Relaxed structures from a DFT study of SiF3CH3 adsorbed on Si-terminated PtSi(011) (axes b < a < c)

They can include metastable forms and reference structures, such as a clean host or a free molecule. Learned potentials proposed many of the starting structures, and made any amorphous part.

A slab (CF3H3Pt48Si49), relaxed in rev-vdW-DF2 with the first 48 atoms held:
104
Lattice="13.2958 0 0 -5.9615 11.8844 0 0 0 27.5" pbc="T T F"
Si 6.135 1.099 6
Si 12.101 1.52 6
Si 1.321 4.07 6
Si 7.286 4.491 6
Si -3.494 7.041 6
Si 2.472 7.462 6
Si 4.988 10.012 6
Si -2.342 10.433 6
Pt 3.877 0.831 6.859
Pt 8.06 2.352 6.859
Pt -0.938 3.802 6.859
Pt 3.245 5.323 6.859
Pt 7.544 6.773 6.859
Pt -1.569 8.294 6.859
Pt 2.729 9.744 6.859
Pt 6.912 11.265 6.859
Pt 10.164 0.376 7.21
Pt 1.167 1.826 7.21
Pt 5.35 3.347 7.21
Pt 9.648 4.797 7.21
Pt 0.535 6.318 7.21
Pt 4.834 7.768 7.21
Pt -4.279 9.289 7.21
Pt 0.019 10.739 7.21
Si 7.906 0.108 8.069
Si 10.422 2.658 8.069
Si 3.091 3.079 8.069
Si 5.607 5.629 8.069
Si -1.723 6.051 8.069
Si 0.793 8.601 8.069
Si 6.758 9.022 8.069
Si -4.021 11.572 8.069
Si 4.608 0.151 9.099
Si 7.124 2.701 9.099
Si -0.206 3.122 9.099
Si 2.31 5.672 9.099
Si 8.275 6.093 9.099
Si -2.505 8.643 9.099
Si 3.461 9.065 9.099
Si 5.977 11.615 9.099
Pt 0.567 0.984 9.958
Pt 4.866 2.433 9.958
Pt 9.049 3.955 9.958
Pt 0.051 5.405 9.958
Pt 4.234 6.926 9.958
Pt 8.533 8.376 9.958
Pt -0.58 9.897 9.958
Pt 3.719 11.347 9.958
Pt 6.953 0.473 10.266
Pt 11.176 1.97 10.267
Pt 2.139 3.445 10.266
Pt 6.36 4.942 10.266
Pt -2.676 6.417 10.266
Pt 1.546 7.913 10.266
Pt 5.806 9.387 10.266
Pt -3.268 10.884 10.265
Si 2.847 1.302 11.117
Si 8.944 1.641 11.121
Si -1.971 4.274 11.119
Si 4.129 4.613 11.121
Si 6.512 7.244 11.121
Si -0.685 7.582 11.121
Si 1.698 10.215 11.121
Si 7.796 10.554 11.12
Si -0.438 1.228 12.287
Si 5.536 1.646 12.287
Si 8.045 4.2 12.289
Si 0.718 4.619 12.289
Si 3.231 7.17 12.289
Si 9.201 7.589 12.288
Si -1.581 10.141 12.289
Si 4.386 10.561 12.289
Pt 1.544 2.431 13.044
Pt 5.72 3.956 13.048
Pt 10.027 5.402 13.049
Pt 0.905 6.929 13.049
Pt 5.212 8.372 13.049
Pt -3.907 9.898 13.048
Pt 0.4 11.343 13.048
Pt 10.534 0.986 13.051
Pt 3.579 0.43 13.196
Pt 7.836 1.905 13.199
Pt -1.239 3.401 13.198
Pt 3.02 4.876 13.201
Pt 7.244 6.373 13.2
Pt -1.793 7.847 13.2
Pt 2.431 9.344 13.2
Pt 6.688 10.817 13.198
Si 1.3 0.168 14.153
Si 3.812 2.72 14.158
Si 9.773 3.147 14.164
Si -1 5.694 14.167
Si 4.963 6.116 14.164
Si 7.482 8.666 14.165
Si 0.148 9.087 14.164
Si 2.669 11.635 14.166
H -0.574 2.34 16.104
F 2.304 1.83 17.183
C -0.444 2.563 17.173
H -0.207 3.633 17.27
H 11.9 2.369 17.686
F -5.345 11.862 17.703
Si 0.899 1.535 17.881
F 1.097 1.798 19.437

A slab (CF3H3Pt48Si49), relaxed in rev-vdW-DF2 with the first 48 atoms held:
104
Lattice="13.2958 0 0 -5.9615 11.8844 0 0 0 27.5" pbc="T T F"
Si 6.135 1.099 6
Si 12.101 1.52 6
Si 1.321 4.07 6
Si 7.286 4.491 6
Si -3.494 7.041 6
Si 2.472 7.462 6
Si 4.988 10.012 6
Si -2.342 10.433 6
Pt 3.877 0.831 6.859
Pt 8.06 2.352 6.859
Pt -0.938 3.802 6.859
Pt 3.245 5.323 6.859
Pt 7.544 6.773 6.859
Pt -1.569 8.294 6.859
Pt 2.729 9.744 6.859
Pt 6.912 11.265 6.859
Pt 10.164 0.376 7.21
Pt 1.167 1.826 7.21
Pt 5.35 3.347 7.21
Pt 9.648 4.797 7.21
Pt 0.535 6.318 7.21
Pt 4.834 7.768 7.21
Pt -4.279 9.289 7.21
Pt 0.019 10.739 7.21
Si 7.906 0.108 8.069
Si 10.422 2.658 8.069
Si 3.091 3.079 8.069
Si 5.607 5.629 8.069
Si -1.723 6.051 8.069
Si 0.793 8.601 8.069
Si 6.758 9.022 8.069
Si -4.021 11.572 8.069
Si 4.608 0.151 9.099
Si 7.124 2.701 9.099
Si -0.206 3.122 9.099
Si 2.31 5.672 9.099
Si 8.275 6.093 9.099
Si -2.505 8.643 9.099
Si 3.461 9.065 9.099
Si 5.977 11.615 9.099
Pt 0.567 0.984 9.958
Pt 4.866 2.433 9.958
Pt 9.049 3.955 9.958
Pt 0.051 5.405 9.958
Pt 4.234 6.926 9.958
Pt 8.533 8.376 9.958
Pt -0.58 9.897 9.958
Pt 3.719 11.347 9.958
Pt 6.952 0.474 10.267
Pt 11.176 1.971 10.265
Pt 2.138 3.445 10.265
Pt 6.361 4.942 10.266
Pt -2.676 6.416 10.266
Pt 1.546 7.913 10.266
Pt 5.806 9.386 10.266
Pt -3.268 10.884 10.266
Si 2.845 1.302 11.121
Si 8.944 1.641 11.118
Si -1.97 4.273 11.12
Si 4.128 4.613 11.119
Si 6.513 7.244 11.12
Si -0.686 7.583 11.121
Si 1.697 10.216 11.12
Si 7.797 10.553 11.121
Si -0.433 1.227 12.287
Si 5.534 1.646 12.289
Si 8.045 4.199 12.29
Si 0.72 4.618 12.288
Si 3.229 7.171 12.286
Si 9.201 7.587 12.289
Si -1.582 10.141 12.289
Si 4.387 10.559 12.288
Pt 10.537 0.984 13.044
Pt 1.546 2.43 13.049
Pt 5.721 3.955 13.046
Pt 10.029 5.399 13.048
Pt 0.904 6.928 13.048
Pt 5.212 8.372 13.049
Pt -3.908 9.898 13.048
Pt 0.398 11.343 13.051
Pt 3.578 0.429 13.2
Pt 7.836 1.902 13.199
Pt -1.234 3.4 13.198
Pt 3.021 4.876 13.199
Pt 7.245 6.373 13.198
Pt -1.793 7.846 13.2
Pt 2.429 9.343 13.198
Pt 6.689 10.817 13.2
Si 1.297 0.173 14.164
Si 3.81 2.723 14.168
Si 9.779 3.142 14.155
Si -0.999 5.692 14.166
Si 4.959 6.115 14.152
Si 7.483 8.663 14.166
Si 0.148 9.088 14.165
Si 2.673 11.631 14.166
H 6.439 1.761 16.115
F 7.7 4.577 16.599
F 5.198 4.417 17.114
C 6.664 1.981 17.169
H 7.658 1.572 17.401
Si 6.621 3.789 17.47
H 5.922 1.468 17.798
F 6.912 4.145 18.993

A slab (CF3H3Pt48Si49), relaxed in rev-vdW-DF2 with the first 48 atoms held:
104
Lattice="13.2958 0 0 -5.9615 11.8844 0 0 0 27.5" pbc="T T F"
Si 6.135 1.099 6
Si 12.101 1.52 6
Si 1.321 4.07 6
Si 7.286 4.491 6
Si -3.494 7.041 6
Si 2.472 7.462 6
Si 4.988 10.012 6
Si -2.342 10.433 6
Pt 3.877 0.831 6.859
Pt 8.06 2.352 6.859
Pt -0.938 3.802 6.859
Pt 3.245 5.323 6.859
Pt 7.544 6.773 6.859
Pt -1.569 8.294 6.859
Pt 2.729 9.744 6.859
Pt 6.912 11.265 6.859
Pt 10.164 0.376 7.21
Pt 1.167 1.826 7.21
Pt 5.35 3.347 7.21
Pt 9.648 4.797 7.21
Pt 0.535 6.318 7.21
Pt 4.834 7.768 7.21
Pt -4.279 9.289 7.21
Pt 0.019 10.739 7.21
Si 7.906 0.108 8.069
Si 10.422 2.658 8.069
Si 3.091 3.079 8.069
Si 5.607 5.629 8.069
Si -1.723 6.051 8.069
Si 0.793 8.601 8.069
Si 6.758 9.022 8.069
Si -4.021 11.572 8.069
Si 4.608 0.151 9.099
Si 7.124 2.701 9.099
Si -0.206 3.122 9.099
Si 2.31 5.672 9.099
Si 8.275 6.093 9.099
Si -2.505 8.643 9.099
Si 3.461 9.065 9.099
Si 5.977 11.615 9.099
Pt 0.567 0.984 9.958
Pt 4.866 2.433 9.958
Pt 9.049 3.955 9.958
Pt 0.051 5.405 9.958
Pt 4.234 6.926 9.958
Pt 8.533 8.376 9.958
Pt -0.58 9.897 9.958
Pt 3.719 11.347 9.958
Pt 6.953 0.474 10.266
Pt 11.175 1.971 10.266
Pt 2.139 3.445 10.266
Pt 6.361 4.941 10.265
Pt -2.675 6.416 10.266
Pt 1.547 7.913 10.266
Pt 5.805 9.387 10.266
Pt -3.268 10.884 10.266
Si 2.845 1.302 11.121
Si 8.943 1.641 11.121
Si -1.968 4.273 11.118
Si 4.129 4.612 11.121
Si 6.511 7.244 11.118
Si -0.685 7.583 11.12
Si 1.697 10.215 11.121
Si 7.796 10.554 11.119
Si -0.435 1.229 12.288
Si 5.534 1.646 12.289
Si 8.044 4.199 12.289
Si 0.721 4.616 12.287
Si 3.23 7.17 12.288
Si 9.2 7.589 12.289
Si -1.583 10.14 12.289
Si 4.385 10.561 12.288
Pt 10.534 0.986 13.047
Pt 1.547 2.429 13.048
Pt 5.718 3.957 13.049
Pt 10.026 5.402 13.046
Pt 0.905 6.927 13.047
Pt 5.209 8.373 13.049
Pt -3.908 9.899 13.047
Pt 0.398 11.343 13.049
Pt 3.578 0.429 13.201
Pt 7.835 1.905 13.201
Pt -1.237 3.401 13.198
Pt 3.021 4.876 13.2
Pt 7.241 6.373 13.195
Pt -1.794 7.845 13.2
Pt 2.429 9.344 13.2
Pt 6.686 10.819 13.197
Si 1.295 0.172 14.164
Si 3.815 2.72 14.164
Si 9.778 3.145 14.159
Si -0.996 5.689 14.159
Si 4.962 6.115 14.165
Si 7.474 8.668 14.159
Si 0.148 9.086 14.168
Si 2.667 11.635 14.165
H -3.144 7.976 16.094
F 8.002 5.793 16.672
F 10.416 5.032 17.053
C -3.359 7.832 17.163
Si 9.336 6.127 17.476
H -4.113 8.572 17.467
H -2.436 8.023 17.729
F 9.016 5.885 19.016

A slab (CF3H3Pt48Si49), relaxed in rev-vdW-DF2 with the first 48 atoms held:
104
Lattice="13.2958 0 0 -5.9615 11.8844 0 0 0 27.5" pbc="T T F"
Si 6.135 1.099 6
Si 12.101 1.52 6
Si 1.321 4.07 6
Si 7.286 4.491 6
Si -3.494 7.041 6
Si 2.472 7.462 6
Si 4.988 10.012 6
Si -2.342 10.433 6
Pt 3.877 0.831 6.859
Pt 8.06 2.352 6.859
Pt -0.938 3.802 6.859
Pt 3.245 5.323 6.859
Pt 7.544 6.773 6.859
Pt -1.569 8.294 6.859
Pt 2.729 9.744 6.859
Pt 6.912 11.265 6.859
Pt 10.164 0.376 7.21
Pt 1.167 1.826 7.21
Pt 5.35 3.347 7.21
Pt 9.648 4.797 7.21
Pt 0.535 6.318 7.21
Pt 4.834 7.768 7.21
Pt -4.279 9.289 7.21
Pt 0.019 10.739 7.21
Si 7.906 0.108 8.069
Si 10.422 2.658 8.069
Si 3.091 3.079 8.069
Si 5.607 5.629 8.069
Si -1.723 6.051 8.069
Si 0.793 8.601 8.069
Si 6.758 9.022 8.069
Si -4.021 11.572 8.069
Si 4.608 0.151 9.099
Si 7.124 2.701 9.099
Si -0.206 3.122 9.099
Si 2.31 5.672 9.099
Si 8.275 6.093 9.099
Si -2.505 8.643 9.099
Si 3.461 9.065 9.099
Si 5.977 11.615 9.099
Pt 0.567 0.984 9.958
Pt 4.866 2.433 9.958
Pt 9.049 3.955 9.958
Pt 0.051 5.405 9.958
Pt 4.234 6.926 9.958
Pt 8.533 8.376 9.958
Pt -0.58 9.897 9.958
Pt 3.719 11.347 9.958
Pt 6.952 0.473 10.266
Pt 11.175 1.971 10.266
Pt 2.139 3.445 10.266
Pt 6.36 4.942 10.266
Pt -2.675 6.416 10.266
Pt 1.546 7.912 10.265
Pt 5.806 9.387 10.266
Pt -3.267 10.884 10.266
Si 2.844 1.302 11.121
Si 8.943 1.641 11.119
Si -1.969 4.273 11.121
Si 4.128 4.612 11.121
Si 6.514 7.244 11.118
Si -0.685 7.583 11.121
Si 1.697 10.215 11.118
Si 7.797 10.555 11.12
Si -0.435 1.227 12.288
Si 5.532 1.648 12.289
Si 8.046 4.2 12.288
Si 0.72 4.617 12.289
Si 3.229 7.171 12.289
Si 9.203 7.587 12.287
Si -1.584 10.141 12.288
Si 4.386 10.561 12.289
Pt 10.535 0.986 13.047
Pt 1.545 2.429 13.049
Pt 5.72 3.957 13.047
Pt 10.028 5.4 13.048
Pt 0.904 6.928 13.049
Pt 5.211 8.373 13.046
Pt -3.909 9.899 13.047
Pt 0.395 11.345 13.049
Pt 3.576 0.43 13.2
Pt 7.834 1.906 13.197
Pt -1.236 3.4 13.201
Pt 3.021 4.876 13.201
Pt 7.245 6.372 13.198
Pt -1.793 7.847 13.2
Pt 2.427 9.345 13.195
Pt 6.687 10.816 13.2
Si 1.295 0.172 14.168
Si 3.814 2.721 14.165
Si 9.777 3.143 14.164
Si -0.999 5.692 14.164
Si 4.963 6.117 14.158
Si 7.485 8.66 14.16
Si 0.148 9.086 14.165
Si 2.659 11.64 14.159
H 5.334 10.947 16.094
F 3.174 8.772 16.666
F 5.585 7.998 17.045
C 5.119 10.8 17.164
Si 4.511 9.098 17.472
H 4.37 11.543 17.471
H 6.044 10.985 17.729
F 4.19 8.853 19.011

A slab (CF3H3Pt48Si49), relaxed in rev-vdW-DF2 with the first 48 atoms held:
104
Lattice="13.2958 0 0 -5.9615 11.8844 0 0 0 27.5" pbc="T T F"
Si 6.135 1.099 6
Si 12.101 1.52 6
Si 1.321 4.07 6
Si 7.286 4.491 6
Si -3.494 7.041 6
Si 2.472 7.462 6
Si 4.988 10.012 6
Si -2.342 10.433 6
Pt 3.877 0.831 6.859
Pt 8.06 2.352 6.859
Pt -0.938 3.802 6.859
Pt 3.245 5.323 6.859
Pt 7.544 6.773 6.859
Pt -1.569 8.294 6.859
Pt 2.729 9.744 6.859
Pt 6.912 11.265 6.859
Pt 10.164 0.376 7.21
Pt 1.167 1.826 7.21
Pt 5.35 3.347 7.21
Pt 9.648 4.797 7.21
Pt 0.535 6.318 7.21
Pt 4.834 7.768 7.21
Pt -4.279 9.289 7.21
Pt 0.019 10.739 7.21
Si 7.906 0.108 8.069
Si 10.422 2.658 8.069
Si 3.091 3.079 8.069
Si 5.607 5.629 8.069
Si -1.723 6.051 8.069
Si 0.793 8.601 8.069
Si 6.758 9.022 8.069
Si -4.021 11.572 8.069
Si 4.608 0.151 9.099
Si 7.124 2.701 9.099
Si -0.206 3.122 9.099
Si 2.31 5.672 9.099
Si 8.275 6.093 9.099
Si -2.505 8.643 9.099
Si 3.461 9.065 9.099
Si 5.977 11.615 9.099
Pt 0.567 0.984 9.958
Pt 4.866 2.433 9.958
Pt 9.049 3.955 9.958
Pt 0.051 5.405 9.958
Pt 4.234 6.926 9.958
Pt 8.533 8.376 9.958
Pt -0.58 9.897 9.958
Pt 3.719 11.347 9.958
Pt 6.953 0.473 10.266
Pt 11.175 1.971 10.266
Pt 2.139 3.444 10.267
Pt 6.361 4.941 10.266
Pt -2.676 6.416 10.265
Pt 1.546 7.913 10.266
Pt 5.806 9.387 10.266
Pt -3.268 10.884 10.266
Si 2.844 1.302 11.122
Si 8.944 1.64 11.121
Si -1.97 4.273 11.121
Si 4.129 4.613 11.117
Si 6.514 7.244 11.118
Si -0.687 7.584 11.119
Si 1.697 10.215 11.122
Si 7.796 10.554 11.121
Si -0.436 1.228 12.289
Si 5.535 1.644 12.287
Si 8.047 4.197 12.288
Si 0.717 4.617 12.289
Si 3.228 7.171 12.284
Si 9.202 7.589 12.288
Si -1.583 10.142 12.29
Si 4.386 10.559 12.289
Pt 10.534 0.984 13.049
Pt 5.721 3.955 13.045
Pt 10.027 5.401 13.047
Pt 0.905 6.927 13.045
Pt 5.212 8.371 13.046
Pt -3.909 9.898 13.049
Pt 0.399 11.342 13.048
Pt 1.544 2.43 13.052
Pt 3.577 0.43 13.2
Pt 7.836 1.903 13.2
Pt -1.238 3.4 13.2
Pt 3.018 4.875 13.196
Pt 7.247 6.372 13.197
Pt -1.793 7.847 13.2
Pt 2.429 9.342 13.202
Pt 6.688 10.817 13.199
Si 4.967 6.112 14.144
Si 1.295 0.172 14.165
Si 3.815 2.723 14.162
Si 9.776 3.144 14.164
Si -1.004 5.691 14.165
Si 7.48 8.663 14.165
Si 0.147 9.088 14.167
Si 2.668 11.633 14.165
H 1.821 6.427 16.07
F 3.993 4.53 17.24
C 1.778 6.311 17.163
H 1.061 5.511 17.395
F 4.513 7.027 17.47
H 1.404 7.25 17.596
Si 3.438 5.906 17.827
F 3.431 5.759 19.411
